Relaxed structures from a DFT study of interstitial F in a stack of amorphous SiO2 between Mo(110) electrodes with 1.8 more O per nm²

They can include metastable forms and reference structures, such as a clean host or a free molecule. Learned potentials proposed many of the starting structures, and made any amorphous part.

A periodic cell (FMo80O88Si42), relaxed in r2SCAN:
211
Lattice="10.3305 0 0 -0.961 10.8722 0 0.6395 -0.0669 28.3016" pbc="T T T"
Mo 7.989 3.105 0.014
Mo 5.322 3.777 0.034
Mo 2.774 4.317 0.022
Mo 5.109 6.454 -0.002
Mo 2.456 7.214 0.019
Mo -0.128 7.771 0.024
Mo -0.452 10.727 0.011
Mo 8.153 0.513 0.067
Mo 2.956 1.735 0.073
Mo 7.721 5.862 0.095
Mo 2.112 9.864 0.102
Mo 4.38 0.012 2.149
Mo 3.887 5.467 2.15
Mo 6.234 7.539 2.144
Mo 8.646 9.583 2.079
Mo 6.008 10.263 2.149
Mo 1.677 0.75 2.237
Mo 9.366 1.408 2.189
Mo 6.736 2.111 2.208
Mo 4.144 2.745 2.221
Mo 1.465 3.439 2.192
Mo 9.159 4.122 2.224
Mo 6.527 4.81 2.199
Mo 1.224 6.14 2.203
Mo 8.906 6.839 2.156
Mo 3.632 8.177 2.202
Mo 0.986 8.896 2.186
Mo -0.393 8.054 4.248
Mo 8.194 0.396 4.416
Mo 5.556 1.049 4.434
Mo 2.912 1.714 4.435
Mo 7.948 3.082 4.447
Mo -0.005 5.028 4.418
Mo 7.716 5.803 4.437
Mo 5.067 6.492 4.424
Mo 2.566 7.162 4.368
Mo 7.446 8.548 4.393
Mo 4.84 9.223 4.413
Mo 2.193 9.895 4.439
Mo -0.479 10.604 4.426
Mo 0.257 2.448 4.474
Mo 5.314 3.766 4.455
Mo 2.691 4.426 4.454
F 0.687 6.847 5.478
Mo 4.395 0.034 6.613
Mo 6.287 7.507 6.619
Mo 1.683 0.708 6.693
Mo 9.388 1.384 6.726
Mo 6.751 2.074 6.706
Mo 4.094 2.732 6.714
Mo 1.475 3.385 6.733
Mo 6.504 4.748 6.659
Mo 3.883 5.448 6.711
Mo 3.656 8.152 6.696
Mo 1.054 8.929 6.701
Mo 8.679 9.557 6.698
Mo 6.046 10.197 6.652
Mo 9.155 4.101 6.76
Mo 8.808 6.831 6.755
Mo 1.375 5.947 7.168
Mo 5.564 0.991 8.767
Mo 2.959 1.602 8.805
Mo 7.69 5.924 8.798
Mo 5.184 6.466 8.784
Mo -0.27 7.888 8.848
Mo 4.866 9.262 8.752
Mo 2.159 9.871 8.753
Mo 8.244 0.437 8.861
Mo 7.838 3.038 8.918
Mo -0.058 4.991 8.948
Mo -0.429 10.395 8.931
Mo 0.202 2.446 8.987
Mo 5.21 3.871 8.995
Mo 2.587 7.28 9.032
Mo 7.36 8.593 9.004
Mo 2.672 4.211 9.149
O 1.851 2.614 10.156
O 9.81 0.667 10.43
O 9.301 6.26 10.354
O 6.492 3.229 10.62
O 4.157 6.93 10.598
Si 1.194 8.779 10.835
O 7.117 8.484 10.926
Si 4.3 5.324 10.962
O 2.705 4.968 11.375
Si 9.782 6.528 11.917
O 0.649 7.623 11.88
O 1.721 9.887 11.922
Si 9.794 0.6 12.075
Si 6.55 3.935 12.088
O 5.303 4.967 12.233
O 8.125 4.444 12.334
O 0.245 5.179 12.44
Si 7.63 8.592 12.44
O 8.892 1.816 12.625
O 8.409 10.013 12.595
O 0.915 0.872 12.664
Si 1.785 4.72 12.694
O 8.58 7.279 12.74
O 1.971 3.183 13.133
O 4.037 9.913 13.054
Si 2.448 10.127 13.326
O 6.723 2.917 13.382
Si 8.368 3.145 13.37
O 6.406 8.676 13.501
Si 1.774 1.694 13.729
O 3.105 0.776 13.878
O 2.39 5.615 13.879
Si 5.124 9.402 14.147
O 1.98 9.052 14.47
O 9.249 3.479 14.682
O 5.488 10.748 14.976
O 4.39 8.329 15.113
O 1.01 1.915 15.156
O 5.342 2.368 15.512
Si 2.394 5.348 15.474
Si 2.859 8.339 15.645
Si 0.122 3.147 15.762
O 3.769 4.564 15.817
O 1.09 4.459 15.923
Si 6.25 1.097 15.986
O 2.357 6.854 16.075
O 7.741 1.592 16.35
Si 4.915 3.626 16.443
O 6.286 4.435 16.849
O 2.782 9.271 16.961
O 9.822 2.703 17.209
O 5.244 6.778 17.347
O 5.565 0.639 17.384
Si 8.694 1.588 17.648
O 0.341 9.831 17.696
O 4.298 2.996 17.805
O 9.347 0.129 17.857
Si 6.409 5.701 17.852
O 7.961 6.162 18.056
Si 1.89 10.003 18.071
O 3.146 0.709 18.269
Si 4.545 1.494 18.329
Si 9.383 10.027 18.647
Si 4.47 6.645 18.805
O 8.729 8.561 18.837
O 2.911 6.181 18.897
O 7.827 1.821 19.022
O 0.198 6.59 19.076
Si 8.932 6.979 19.108
O 5.595 5.52 19.297
O 4.682 8.06 19.515
O 2.193 9.329 19.486
O 5.253 1.565 19.778
Si 1.595 6.258 19.885
Si 6.787 1.133 20.089
O 5.853 10.377 20.103
O 9.824 10.695 20.068
O 8.371 6.676 20.588
O 1.392 4.857 20.672
Si 5.187 9.025 20.693
O 1.967 7.339 21.038
Si 2.307 8.923 21.03
O 6.352 8.269 21.512
O 7.138 1.646 21.568
O 3.815 9.278 21.557
Si -0.209 10.504 21.657
Si 7.377 7.038 21.792
O 1.16 9.668 21.878
Si 1.26 4.323 22.188
O 6.532 5.745 22.199
O 8.784 9.772 22.216
O 10.265 3.382 22.324
O 0.986 0.995 22.489
O 2.516 3.345 22.596
Si 7.415 1.549 23.138
O 8.239 7.438 23.104
O 4.887 4.176 23.226
O 1.231 5.556 23.247
Si 10.351 2.044 23.255
O 8.968 1.222 23.418
Si 5.764 5.473 23.578
Si 8.377 8.975 23.562
O 7.235 3.006 23.774
Si 3.558 3.51 23.82
O 6.46 0.487 23.899
O 4.826 6.698 24.023
O 7.037 9.366 24.381
O 9.67 9.153 24.528
O 3.98 2.227 24.716
O 0.483 2.546 24.731
O 4.341 9.105 24.711
O 6.794 5.244 24.833
Si 1.758 5.636 24.8
O 2.945 4.544 24.898
Si 5.647 10.071 24.876
O 2.437 7.124 25.023
Si 4.026 7.563 25.123
Si 7.228 3.734 25.195
O 0.461 5.077 25.669
Si 10.369 3.462 26.043
O 8.647 3.562 25.969
O 6.054 3.073 26.123
Si 9.786 9.056 26.105
Si 4.489 2.364 26.29
O 5.721 10.456 26.456
O 4.599 7.384 26.667
O 9.301 7.624 26.746
O 0.924 9.343 26.752
O 8.81 10.119 26.908
O 2.452 5.571 27.198
Mo 5.446 9.118 28.128
Mo 6.147 0.874 28.205
Mo 0.876 2.41 28.289
Mo 0.75 5.104 28.259
Mo 8.033 8.492 28.291

A periodic cell (FMo80O88Si42), relaxed in r2SCAN:
211
Lattice="10.3305 0 0 -0.961 10.8722 0 0.6395 -0.0669 28.3016" pbc="T T T"
Mo 8.169 0.42 0.023
Mo 0.241 2.476 0.002
Mo 7.979 3.072 0.019
Mo 5.299 3.766 0.016
Mo 2.766 4.277 -0.002
Mo 5.073 6.405 -0.002
Mo 2.414 7.19 0.028
Mo 2.098 9.838 0.044
Mo -0.434 10.743 0.02
Mo 2.97 1.702 0.058
Mo 7.696 5.779 0.128
Mo 7.327 8.514 0.076
Mo 3.866 5.451 2.148
Mo 8.646 9.546 2.112
Mo 3.411 10.854 2.138
Mo 1.68 0.73 2.239
Mo 9.361 1.369 2.185
Mo 6.73 2.071 2.186
Mo 4.139 2.72 2.212
Mo 1.467 3.408 2.161
Mo 9.144 4.083 2.212
Mo 6.505 4.777 2.193
Mo 1.202 6.133 2.2
Mo 8.899 6.807 2.173
Mo 6.212 7.513 2.15
Mo 3.613 8.159 2.192
Mo 0.961 8.88 2.15
Mo 5.997 10.248 2.165
Mo 0.05 4.963 4.33
Mo -0.292 8.005 4.27
Mo 8.177 0.366 4.411
Mo 5.541 1.028 4.425
Mo 2.888 1.695 4.423
Mo 7.933 3.06 4.436
Mo 5.289 3.738 4.449
Mo 2.659 4.424 4.44
Mo 7.653 5.773 4.414
Mo 5.039 6.464 4.421
Mo 2.46 7.163 4.39
Mo 7.44 8.52 4.41
Mo 4.823 9.186 4.399
Mo 2.179 9.877 4.425
Mo -0.485 10.568 4.42
Mo 0.235 2.413 4.466
F -0.04 6.531 5.69
Mo 4.362 0.016 6.593
Mo 6.219 7.497 6.63
Mo 1.662 0.708 6.686
Mo 9.369 1.367 6.723
Mo 6.718 2.046 6.693
Mo 4.071 2.725 6.696
Mo 1.46 3.376 6.715
Mo 6.49 4.738 6.657
Mo 3.867 5.439 6.692
Mo 3.611 8.157 6.66
Mo 1.027 8.895 6.665
Mo 8.65 9.555 6.708
Mo 6.021 10.192 6.651
Mo 9.087 4.058 6.761
Mo 8.666 6.912 6.89
Mo 1.439 6.003 7.007
Mo 5.546 0.985 8.75
Mo 4.82 9.253 8.749
Mo 2.149 9.876 8.747
Mo 2.943 1.595 8.792
Mo 5.131 6.465 8.777
Mo 8.223 0.441 8.868
Mo 7.822 3.027 8.9
Mo -0.092 5.002 8.861
Mo 7.635 5.899 8.869
Mo -0.235 7.87 8.864
Mo -0.436 10.379 8.936
Mo 0.187 2.48 8.977
Mo 5.184 3.867 8.978
Mo 2.523 7.251 8.982
Mo 7.299 8.591 9.036
Mo 2.633 4.239 9.096
O 1.842 2.626 10.124
O 9.311 6.262 10.345
O 9.794 0.678 10.421
O 6.488 3.266 10.607
O 4.096 6.935 10.58
Si 1.156 8.859 10.832
O 7.113 8.486 10.948
Si 4.269 5.33 10.95
O 2.685 4.964 11.368
O 0.665 7.64 11.835
Si 9.796 6.547 11.904
O 1.728 9.906 11.946
Si 9.787 0.625 12.067
Si 6.539 3.96 12.08
O 5.283 4.985 12.216
O 8.11 4.478 12.334
O 0.243 5.206 12.459
Si 7.639 8.609 12.458
O 0.914 0.881 12.648
O 8.9 1.856 12.608
O 8.39 10.044 12.601
Si 1.78 4.729 12.696
O 8.607 7.307 12.74
O 1.956 3.191 13.133
O 4.042 9.93 13.075
Si 2.453 10.141 13.35
O 6.716 2.936 13.368
Si 8.361 3.175 13.363
O 6.413 8.677 13.516
Si 1.761 1.7 13.727
O 3.095 0.788 13.894
O 2.405 5.614 13.879
Si 5.131 9.405 14.16
O 1.988 9.062 14.49
O 9.236 3.502 14.682
O 5.501 10.746 14.992
O 0.984 1.919 15.147
O 4.398 8.325 15.119
O 5.359 2.373 15.52
Si 2.403 5.348 15.474
Si 2.87 8.339 15.657
Si 0.112 3.161 15.757
O 3.775 4.56 15.825
O 1.093 4.462 15.916
Si 6.264 1.101 15.996
O 2.364 6.852 16.078
O 7.757 1.593 16.352
Si 4.927 3.63 16.451
O 6.295 4.449 16.85
O 2.804 9.266 16.977
O 9.824 2.721 17.21
O 5.583 0.643 17.396
O 5.249 6.787 17.368
Si 8.71 1.593 17.65
O 0.362 9.824 17.707
O 4.319 3 17.817
O 9.377 0.141 17.853
Si 6.416 5.706 17.865
O 7.966 6.173 18.073
Si 1.911 10.005 18.082
O 3.162 0.714 18.269
Si 4.562 1.496 18.34
Si 9.403 10.036 18.651
Si 4.478 6.641 18.827
O 8.736 8.576 18.848
O 2.916 6.184 18.912
O 7.84 1.814 19.023
O 0.204 6.607 19.081
Si 8.938 6.994 19.121
O 5.601 5.51 19.307
O 2.222 9.345 19.501
O 4.696 8.045 19.554
O 5.27 1.56 19.79
Si 1.597 6.271 19.894
Si 6.804 1.123 20.092
O 5.866 10.367 20.113
O -0.484 10.711 20.069
O 8.384 6.695 20.604
O 1.381 4.871 20.679
Si 5.202 9.021 20.721
O 1.972 7.351 21.047
Si 2.322 8.933 21.044
O 7.175 1.634 21.567
O 6.366 8.273 21.551
O 3.828 9.282 21.581
Si -0.194 10.518 21.659
Si 7.407 7.053 21.824
O 1.173 9.683 21.885
Si 1.26 4.337 22.195
O 6.577 5.751 22.236
O 8.793 9.788 22.208
O 10.268 3.395 22.345
O 1 1.01 22.491
O 2.521 3.36 22.588
Si 7.435 1.54 23.139
O 8.287 7.457 23.124
O 4.891 4.186 23.223
Si 10.369 2.052 23.27
O 1.241 5.57 23.254
O 8.987 1.232 23.441
Si 5.781 5.467 23.596
Si 8.436 8.995 23.574
O 7.223 2.994 23.77
Si 3.561 3.518 23.813
O 6.489 0.466 23.892
O 4.847 6.692 24.042
O 7.102 9.376 24.417
O 9.761 9.21 24.488
O 3.981 2.223 24.693
O 0.511 2.55 24.745
O 4.384 9.096 24.722
Si 1.762 5.64 24.81
O 2.946 4.541 24.902
O 6.789 5.216 24.865
Si 5.691 10.063 24.884
O 2.454 7.125 25.034
Si 4.043 7.561 25.134
Si 7.226 3.702 25.202
O 0.452 5.082 25.665
O 8.651 3.527 25.963
Si 10.371 3.464 26.048
O 6.063 3.017 26.128
Si 9.849 9.26 26.077
Si 4.479 2.332 26.27
O 5.744 10.46 26.463
O 4.603 7.383 26.686
O 9.234 7.89 26.729
O 9.081 10.548 26.718
O 1.004 9.364 26.785
O 2.433 5.557 27.196
Mo 5.441 9.08 28.128
Mo 6.163 0.84 28.212
Mo 0.722 5.121 28.254
Mo 0.377 7.673 28.289

A periodic cell (FMo80O88Si42), relaxed in r2SCAN:
211
Lattice="10.3305 0 0 -0.961 10.8722 0 0.6395 -0.0669 28.3016" pbc="T T T"
Mo 7.992 3.095 0.019
Mo 5.334 3.77 0.024
Mo 2.786 4.298 0.015
Mo 5.118 6.44 0.006
Mo 2.455 7.204 0.028
Mo -0.106 7.766 0.037
Mo 7.391 8.556 0.008
Mo -0.434 10.701 0.006
Mo 8.16 0.472 0.085
Mo 2.972 1.719 0.055
Mo 7.743 5.854 0.091
Mo 2.13 9.883 0.106
Mo 4.39 -0.001 2.146
Mo 8.672 9.551 2.116
Mo 1.686 0.736 2.237
Mo 9.384 1.384 2.186
Mo 6.744 2.101 2.209
Mo 4.157 2.732 2.216
Mo 1.485 3.411 2.161
Mo 9.161 4.1 2.199
Mo 6.529 4.795 2.197
Mo 3.893 5.463 2.154
Mo 1.232 6.134 2.208
Mo 8.915 6.818 2.163
Mo 6.244 7.528 2.151
Mo 3.64 8.17 2.203
Mo 0.991 8.884 2.187
Mo 6.023 10.253 2.163
Mo 0.072 4.976 4.32
Mo -0.275 8.016 4.288
Mo 8.197 0.38 4.419
Mo 5.563 1.048 4.435
Mo 2.912 1.71 4.429
Mo 7.959 3.077 4.437
Mo 2.685 4.435 4.442
Mo 7.675 5.789 4.411
Mo 5.064 6.484 4.424
Mo 2.485 7.171 4.405
Mo 7.46 8.532 4.415
Mo 4.841 9.204 4.413
Mo 2.203 9.891 4.438
Mo -0.462 10.584 4.435
Mo 0.257 2.426 4.468
Mo 5.31 3.761 4.455
F -0.039 6.52 5.693
Mo 4.378 0.031 6.605
Mo 6.24 7.514 6.638
Mo 1.68 0.726 6.695
Mo 9.387 1.388 6.73
Mo 6.735 2.064 6.697
Mo 4.09 2.742 6.705
Mo 1.477 3.395 6.718
Mo 6.512 4.755 6.661
Mo 3.89 5.456 6.703
Mo 3.638 8.175 6.666
Mo 1.05 8.91 6.675
Mo 8.673 9.571 6.717
Mo 6.044 10.21 6.661
Mo 9.106 4.075 6.763
Mo 8.684 6.933 6.899
Mo 1.464 6.029 7.003
Mo 5.57 1.003 8.762
Mo 2.965 1.614 8.797
Mo 5.144 6.478 8.787
Mo 4.84 9.268 8.756
Mo 2.176 9.899 8.759
Mo 8.24 0.464 8.872
Mo 7.843 3.044 8.908
Mo -0.077 5.02 8.865
Mo 7.655 5.913 8.875
Mo -0.211 7.884 8.875
Mo -0.417 10.394 8.936
Mo 0.208 2.503 8.982
Mo 5.203 3.888 8.987
Mo 2.535 7.266 8.991
Mo 7.315 8.606 9.043
Mo 2.649 4.263 9.095
O 1.862 2.645 10.125
O 9.813 0.684 10.426
O 9.329 6.283 10.353
O 6.496 3.271 10.613
O 4.113 6.946 10.593
Si 1.163 8.832 10.839
Si 4.278 5.34 10.96
O 7.115 8.483 10.953
O 2.691 4.977 11.371
Si 9.802 6.553 11.918
O 0.671 7.649 11.883
O 1.751 9.915 11.914
Si 9.792 0.624 12.07
Si 6.543 3.961 12.088
O 5.287 4.984 12.229
O 8.113 4.48 12.345
O 0.244 5.203 12.459
Si 7.638 8.607 12.464
O 8.908 1.858 12.608
O 8.386 10.045 12.6
O 0.915 0.865 12.669
Si 1.782 4.729 12.693
O 8.605 7.306 12.749
O 1.956 3.187 13.121
O 4.052 9.93 13.066
Si 2.462 10.145 13.33
O 6.722 2.931 13.373
Si 8.366 3.173 13.367
O 6.416 8.676 13.527
Si 1.771 1.701 13.727
O 3.109 0.791 13.88
O 2.4 5.611 13.881
Si 5.132 9.407 14.162
O 1.984 9.064 14.463
O 9.242 3.493 14.687
O 5.497 10.749 14.995
O 4.388 8.334 15.119
O 1.007 1.925 15.154
O 5.343 2.371 15.517
Si 2.395 5.352 15.475
Si 2.855 8.347 15.643
Si 0.119 3.156 15.762
O 3.769 4.567 15.825
O 1.088 4.466 15.925
Si 6.253 1.103 15.997
O 2.353 6.861 16.071
O 7.742 1.603 16.357
Si 4.913 3.627 16.45
O 6.286 4.433 16.855
O 2.773 9.28 16.958
O 9.826 2.707 17.211
O 5.242 6.775 17.336
O 5.567 0.645 17.395
Si 8.697 1.596 17.654
O 0.334 9.85 17.693
O 4.293 2.996 17.81
Si 6.412 5.705 17.849
O 9.339 0.133 17.869
O 7.965 6.169 18.044
Si 1.884 10.006 18.074
O 3.151 0.707 18.29
Si 4.546 1.497 18.34
Si 9.381 10.032 18.652
Si 4.47 6.652 18.795
O 8.736 8.561 18.843
O 2.913 6.178 18.897
O 7.83 1.835 19.027
O 0.202 6.587 19.078
Si 8.936 6.977 19.104
O 5.601 5.538 19.298
O 4.673 8.077 19.488
O 2.17 9.311 19.482
O 5.259 1.576 19.787
Si 1.599 6.253 19.887
Si 6.792 1.139 20.09
O 5.857 10.383 20.094
O 9.822 10.695 20.077
O 8.366 6.662 20.578
O 1.393 4.854 20.675
Si 5.186 9.03 20.674
O 1.975 7.33 21.043
Si 2.306 8.916 21.027
O 6.349 8.264 21.485
O 3.815 9.283 21.541
O 7.15 1.639 21.572
Si -0.207 10.496 21.664
Si 7.366 7.029 21.775
O 1.161 9.658 21.881
Si 1.263 4.315 22.19
O 6.515 5.742 22.187
O 8.788 9.764 22.226
O 10.269 3.371 22.322
O 0.992 0.985 22.499
O 2.522 3.339 22.592
Si 7.422 1.542 23.141
O 8.225 7.424 23.09
O 4.892 4.171 23.232
Si 10.356 2.036 23.259
O 1.228 5.542 23.257
O 8.973 1.214 23.426
Si 5.766 5.47 23.577
Si 8.372 8.954 23.561
O 7.243 3.002 23.77
Si 3.563 3.499 23.818
O 6.463 0.484 23.902
O 4.833 6.692 24.037
O 7.032 9.353 24.377
O 9.659 9.102 24.536
O 3.989 2.211 24.704
O 0.49 2.543 24.732
O 4.336 9.1 24.706
O 6.809 5.244 24.822
Si 1.763 5.622 24.808
O 2.947 4.526 24.901
Si 5.644 10.062 24.874
O 2.441 7.111 25.028
Si 4.026 7.56 25.13
Si 7.236 3.733 25.189
O 0.469 5.068 25.687
Si 10.37 3.448 26.048
O 8.652 3.558 25.965
O 6.057 3.078 26.114
Si 9.775 9.014 26.114
Si 4.505 2.338 26.275
O 5.719 10.44 26.454
O 4.6 7.399 26.679
O 9.28 7.592 26.772
O 0.918 9.294 26.75
O 8.827 10.104 26.912
O 2.474 5.56 27.196
Mo 5.482 9.096 28.128
Mo 6.166 0.86 28.206
Mo 0.766 5.088 28.25
Mo 0.894 2.381 28.28

A periodic cell (FMo80O88Si42), relaxed in r2SCAN:
211
Lattice="10.3305 0 0 -0.961 10.8722 0 0.6395 -0.0669 28.3016" pbc="T T T"
Mo 8.027 3.103 0.022
Mo 5.323 3.808 0.025
Mo 2.795 4.319 0.013
Mo 5.132 6.465 0.001
Mo 2.493 7.211 0.028
Mo -0.087 7.772 0.016
Mo 7.441 8.548 0.005
Mo -0.433 10.7 0.022
Mo 8.198 0.487 0.082
Mo 2.969 1.726 0.086
Mo 7.749 5.888 0.088
Mo 2.111 9.854 0.085
Mo 4.403 0.013 2.146
Mo 8.74 9.504 2.108
Mo 6.045 10.257 2.147
Mo 1.701 0.736 2.242
Mo 9.401 1.391 2.189
Mo 6.739 2.132 2.169
Mo 4.154 2.763 2.216
Mo 1.474 3.437 2.217
Mo 9.169 4.131 2.198
Mo 6.526 4.816 2.19
Mo 3.893 5.488 2.173
Mo 1.24 6.146 2.226
Mo 8.941 6.83 2.174
Mo 6.26 7.537 2.153
Mo 3.656 8.19 2.22
Mo 1.02 8.889 2.205
Mo 8.335 0.231 4.276
Mo 5.405 1.011 4.379
Mo 2.903 1.725 4.444
Mo 8.081 3.269 4.364
Mo 7.73 5.837 4.424
Mo 5.079 6.504 4.433
Mo 2.461 7.184 4.442
Mo -0.195 7.854 4.435
Mo 7.495 8.537 4.412
Mo 4.847 9.21 4.429
Mo -0.434 10.587 4.449
Mo 0.269 2.453 4.482
Mo 5.292 3.82 4.465
Mo 2.695 4.459 4.451
Mo 0.075 5.178 4.465
Mo 2.186 9.878 4.455
F 7.195 1.605 5.258
Mo 4.387 0.05 6.643
Mo 6.301 7.54 6.634
Mo 1.699 0.75 6.716
Mo 4.105 2.762 6.735
Mo 1.484 3.45 6.695
Mo 9.154 4.15 6.731
Mo 6.523 4.806 6.677
Mo 3.858 5.509 6.711
Mo 1.235 6.155 6.723
Mo 8.915 6.876 6.667
Mo 3.639 8.166 6.685
Mo 1.033 8.892 6.657
Mo 8.709 9.575 6.7
Mo 9.457 1.412 6.829
Mo 6.019 10.182 6.751
Mo 6.681 2.178 7.166
Mo 2.991 1.643 8.823
Mo -0.016 5.108 8.822
Mo 7.688 5.94 8.809
Mo 5.149 6.486 8.803
Mo 4.872 9.293 8.756
Mo 2.235 9.93 8.791
Mo 8.323 0.369 8.886
Mo -0.24 7.907 8.861
Mo -0.386 10.418 8.919
Mo 0.206 2.55 8.965
Mo 5.202 3.963 9.003
Mo 2.587 4.384 8.98
Mo 2.527 7.292 8.982
Mo 7.413 8.578 9.01
Mo 5.561 1.116 9.082
Mo 7.871 3.191 9.062
O 1.875 2.723 10.065
O 9.356 6.294 10.327
O 9.86 0.697 10.423
O 6.264 2.938 10.621
O 4.139 6.933 10.605
Si 1.22 8.717 10.835
O 7.074 8.419 10.92
Si 4.243 5.317 10.957
O 2.652 5.01 11.368
Si 9.796 6.527 11.907
O 0.658 7.622 11.94
O 1.738 9.881 11.875
Si 9.802 0.542 12.058
Si 6.429 3.757 12.055
O 8.035 4.231 12.165
O 5.238 4.849 12.213
O 0.194 5.151 12.442
Si 7.621 8.542 12.421
O 8.473 9.923 12.525
O 8.802 1.661 12.639
O 0.899 0.876 12.662
Si 1.75 4.719 12.679
O 8.55 7.211 12.719
O 4.042 9.912 13.03
O 1.971 3.18 13.102
Si 8.305 3.034 13.317
Si 2.449 10.126 13.291
O 6.658 2.822 13.399
O 6.418 8.696 13.502
Si 1.773 1.697 13.712
O 3.105 0.775 13.841
O 2.35 5.608 13.873
Si 5.114 9.396 14.137
O 1.971 9.055 14.434
O 9.213 3.426 14.6
O 5.437 10.737 14.992
O 1.011 1.925 15.139
O 4.37 8.31 15.085
O 5.276 2.359 15.532
Si 2.341 5.35 15.466
Si 2.837 8.34 15.618
Si 0.078 3.141 15.713
O 3.704 4.553 15.842
O 1.017 4.472 15.887
Si 6.201 1.094 15.993
O 2.319 6.861 16.059
O 7.695 1.593 16.337
Si 4.858 3.621 16.463
O 6.238 4.427 16.852
O 2.76 9.288 16.926
O 9.78 2.7 17.161
O 5.222 6.777 17.34
O 5.541 0.64 17.405
Si 8.662 1.586 17.625
O 0.321 9.851 17.672
O 9.318 0.128 17.833
O 4.259 2.991 17.833
Si 6.383 5.696 17.85
O 7.938 6.152 18.051
Si 1.872 9.995 18.056
O 3.135 0.692 18.309
Si 4.526 1.491 18.357
Si 9.361 10.03 18.623
Si 4.451 6.653 18.8
O 8.718 8.557 18.808
O 2.891 6.189 18.896
O 7.814 1.823 19.011
O 0.178 6.581 19.075
Si 8.913 6.977 19.097
O 5.572 5.527 19.298
O 4.673 8.071 19.5
O 2.155 9.274 19.453
O 5.25 1.57 19.799
Si 1.577 6.257 19.886
O 9.791 10.695 20.05
Si 6.786 1.136 20.092
O 5.851 10.38 20.105
O 8.351 6.693 20.579
O 1.384 4.855 20.674
Si 5.173 9.029 20.686
O 1.948 7.333 21.047
Si 2.285 8.917 21.009
O 6.326 8.266 21.515
O 3.79 9.29 21.531
O 7.158 1.643 21.569
Si -0.227 10.513 21.637
Si 7.365 7.046 21.792
O 1.143 9.678 21.848
Si 1.258 4.329 22.195
O 6.542 5.742 22.209
O 8.775 9.783 22.219
O 10.26 3.393 22.333
O 0.978 1.005 22.465
O 2.513 3.349 22.604
Si 7.424 1.55 23.142
O 8.236 7.448 23.099
O 4.887 4.179 23.219
Si 10.357 2.049 23.255
O 1.232 5.564 23.251
O 8.976 1.227 23.434
Si 5.767 5.47 23.584
Si 8.385 8.979 23.566
O 7.24 3.009 23.773
Si 3.561 3.517 23.824
O 6.471 0.489 23.905
O 4.836 6.701 24.028
O 7.054 9.372 24.397
O 9.688 9.144 24.523
O 3.991 2.244 24.731
O 0.503 2.546 24.729
O 4.355 9.11 24.713
O 6.784 5.232 24.847
Si 1.765 5.645 24.802
O 2.955 4.558 24.899
Si 5.66 10.075 24.887
O 2.445 7.134 25.024
Si 4.036 7.57 25.126
Si 7.241 3.727 25.2
O 0.475 5.079 25.676
Si 10.386 3.459 26.043
O 8.666 3.572 25.965
O 6.093 3.037 26.142
Si 9.818 9.047 26.101
Si 4.494 2.389 26.306
O 5.735 10.456 26.468
O 4.613 7.396 26.671
O 9.343 7.613 26.743
O 0.96 9.335 26.75
O 8.848 10.112 26.906
O 2.465 5.591 27.198
Mo 5.457 9.12 28.146
Mo 6.158 0.878 28.214
Mo 0.907 2.414 28.279
Mo 0.784 5.084 28.261
